Relaxed structures: MgAg2SiSe4

In MgAg2SiSe4, every Ag atom was replaced by Na, K or Au. Each began in the structure of MgAg2SiSe4, and the atoms and the lattice relaxed within its symmetry.

MgAg2SiSe4 (I-42m), relaxed in PBEsol (GPAW):
{"group": "I-42m", "cell": {"a": 5.784, "c": 11.773}, "sites": [["Ag", "4d", 0, 0.5, 0.25], ["Mg", "2a", 0, 0, 0], ["Se", "8i", 0.2269, 0.2269, 0.6154], ["Si", "2b", 0, 0, 0.5]]}

MgAg2SiSe4 (I-42m), relaxed in LDA (VASP):
{"group": "I-42m", "cell": {"a": 5.743, "c": 11.587}, "sites": [["Ag", "4d", 0, 0.5, 0.25], ["Mg", "2a", 0, 0, 0], ["Se", "8i", 0.2278, 0.2278, 0.6163], ["Si", "2b", 0, 0, 0.5]]}

MgAg2SiSe4 (I-42m), relaxed in mBEEF (VASP):
{"group": "I-42m", "cell": {"a": 5.763, "c": 12.22}, "sites": [["Ag", "4d", 0, 0.5, 0.25], ["Mg", "2a", 0, 0, 0], ["Se", "8i", 0.2258, 0.2258, 0.611], ["Si", "2b", 0, 0, 0.5]]}

MgAg2SiSe4 (I-42m), relaxed in CAM-B3LYP (VASP):
{"group": "I-42m", "cell": {"a": 5.782, "c": 12.238}, "sites": [["Ag", "4d", 0, 0.5, 0.25], ["Mg", "2a", 0, 0, 0], ["Se", "8i", 0.2262, 0.2262, 0.6099], ["Si", "2b", 0, 0, 0.5]]}

MgNa2SiSe4 (I-42m), relaxed in PBEsol (GPAW):
{"group": "I-42m", "cell": {"a": 5.687, "c": 13.488}, "sites": [["Mg", "2a", 0, 0, 0], ["Na", "4d", 0, 0.5, 0.25], ["Se", "8i", 0.2255, 0.2255, 0.6033], ["Si", "2b", 0, 0, 0.5]]}

MgNa2SiSe4 (I-42m), relaxed in LDA (VASP):
{"group": "I-42m", "cell": {"a": 5.627, "c": 13.277}, "sites": [["Mg", "2a", 0, 0, 0], ["Na", "4d", 0, 0.5, 0.25], ["Se", "8i", 0.2265, 0.2265, 0.6046], ["Si", "2b", 0, 0, 0.5]]}

MgNa2SiSe4 (I-42m), relaxed in r2SCAN (VASP):
{"group": "I-42m", "cell": {"a": 5.707, "c": 13.403}, "sites": [["Mg", "2a", 0, 0, 0], ["Na", "4d", 0, 0.5, 0.25], ["Se", "8i", 0.2252, 0.2252, 0.6031], ["Si", "2b", 0, 0, 0.5]]}

MgNa2SiSe4 (I-42m), relaxed in mBEEF (VASP):
{"group": "I-42m", "cell": {"a": 5.732, "c": 13.284}, "sites": [["Mg", "2a", 0, 0, 0], ["Na", "4d", 0, 0.5, 0.25], ["Se", "8i", 0.2244, 0.2244, 0.6032], ["Si", "2b", 0, 0, 0.5]]}

MgNa2SiSe4 (I-42m), relaxed in CAM-B3LYP (VASP):
{"group": "I-42m", "cell": {"a": 5.726, "c": 13.33}, "sites": [["Mg", "2a", 0, 0, 0], ["Na", "4d", 0, 0.5, 0.25], ["Se", "8i", 0.2251, 0.2251, 0.6029], ["Si", "2b", 0, 0, 0.5]]}

MgK2SiSe4 (I-42m), unstable to distortion according to a learned potential, relaxed in LDA (VASP):
{"group": "I-42m", "cell": {"a": 5.661, "c": 14.917}, "sites": [["K", "4d", 0, 0.5, 0.25], ["Mg", "2a", 0, 0, 0], ["Se", "8i", 0.2256, 0.2256, 0.5929], ["Si", "2b", 0, 0, 0.5]]}

MgK2SiSe4 (I-42m), unstable to distortion according to a learned potential, relaxed in r2SCAN (VASP):
{"group": "I-42m", "cell": {"a": 5.756, "c": 15.182}, "sites": [["K", "4d", 0, 0.5, 0.25], ["Mg", "2a", 0, 0, 0], ["Se", "8i", 0.2242, 0.2242, 0.5907], ["Si", "2b", 0, 0, 0.5]]}

MgK2SiSe4 (I-42m), unstable to distortion according to a learned potential, relaxed in mBEEF (VASP):
{"group": "I-42m", "cell": {"a": 5.787, "c": 15.162}, "sites": [["K", "4d", 0, 0.5, 0.25], ["Mg", "2a", 0, 0, 0], ["Se", "8i", 0.2234, 0.2234, 0.59], ["Si", "2b", 0, 0, 0.5]]}

MgK2SiSe4 (I-42m), unstable to distortion according to a learned potential, relaxed in CAM-B3LYP (VASP):
{"group": "I-42m", "cell": {"a": 5.783, "c": 15.114}, "sites": [["K", "4d", 0, 0.5, 0.25], ["Mg", "2a", 0, 0, 0], ["Se", "8i", 0.224, 0.224, 0.5903], ["Si", "2b", 0, 0, 0.5]]}

MgK2SiSe4 (I-42m), unstable to distortion according to a learned potential, relaxed in HSE06 (VASP):
{"group": "I-42m", "cell": {"a": 5.772, "c": 15.159}, "sites": [["K", "4d", 0, 0.5, 0.25], ["Mg", "2a", 0, 0, 0], ["Se", "8i", 0.2235, 0.2235, 0.5904], ["Si", "2b", 0, 0, 0.5]]}

MgAu2SiSe4 (I-42m), unstable to distortion according to a learned potential, relaxed in LDA (VASP):
{"group": "I-42m", "cell": {"a": 5.802, "c": 11.318}, "sites": [["Au", "4d", 0, 0.5, 0.25], ["Mg", "2a", 0, 0, 0], ["Se", "8i", 0.2286, 0.2286, 0.6178], ["Si", "2b", 0, 0, 0.5]]}

MgAu2SiSe4 (I-42m), unstable to distortion according to a learned potential, relaxed in mBEEF (VASP):
{"group": "I-42m", "cell": {"a": 5.812, "c": 11.566}, "sites": [["Au", "4d", 0, 0.5, 0.25], ["Mg", "2a", 0, 0, 0], ["Se", "8i", 0.2266, 0.2266, 0.6162], ["Si", "2b", 0, 0, 0.5]]}

MgAu2SiSe4 (I-42m), unstable to distortion according to a learned potential, relaxed in CAM-B3LYP (VASP):
{"group": "I-42m", "cell": {"a": 5.824, "c": 11.823}, "sites": [["Au", "4d", 0, 0.5, 0.25], ["Mg", "2a", 0, 0, 0], ["Se", "8i", 0.2267, 0.2267, 0.6121], ["Si", "2b", 0, 0, 0.5]]}

MgNa2SiSe4 (I-42m), held on the lattice of MgAg2SiSe4, relaxed in PBEsol (GPAW):
{"group": "I-42m", "cell": {"a": 5.784, "c": 11.773}, "sites": [["Mg", "2a", 0, 0, 0], ["Na", "4d", 0, 0.5, 0.25], ["Se", "8i", 0.227, 0.227, 0.6084], ["Si", "2b", 0, 0, 0.5]]}

MgNa2SiSe4 (I-42m), held on the lattice of MgAg2SiSe4, relaxed in LDA (VASP):
{"group": "I-42m", "cell": {"a": 5.742, "c": 11.589}, "sites": [["Mg", "2a", 0, 0, 0], ["Na", "4d", 0, 0.5, 0.25], ["Se", "8i", 0.2277, 0.2277, 0.6095], ["Si", "2b", 0, 0, 0.5]]}

MgNa2SiSe4 (I-42m), held on the lattice of MgAg2SiSe4, relaxed in r2SCAN (VASP):
{"group": "I-42m", "cell": {"a": 5.763, "c": 12.103}, "sites": [["Mg", "2a", 0, 0, 0], ["Na", "4d", 0, 0.5, 0.25], ["Se", "8i", 0.2262, 0.2262, 0.6073], ["Si", "2b", 0, 0, 0.5]]}

MgNa2SiSe4 (I-42m), held on the lattice of MgAg2SiSe4, relaxed in mBEEF (VASP):
{"group": "I-42m", "cell": {"a": 5.763, "c": 12.221}, "sites": [["Mg", "2a", 0, 0, 0], ["Na", "4d", 0, 0.5, 0.25], ["Se", "8i", 0.2254, 0.2254, 0.6067], ["Si", "2b", 0, 0, 0.5]]}

MgNa2SiSe4 (I-42m), held on the lattice of MgAg2SiSe4, relaxed in CAM-B3LYP (VASP):
{"group": "I-42m", "cell": {"a": 5.781, "c": 12.241}, "sites": [["Mg", "2a", 0, 0, 0], ["Na", "4d", 0, 0.5, 0.25], ["Se", "8i", 0.2258, 0.2258, 0.6064], ["Si", "2b", 0, 0, 0.5]]}
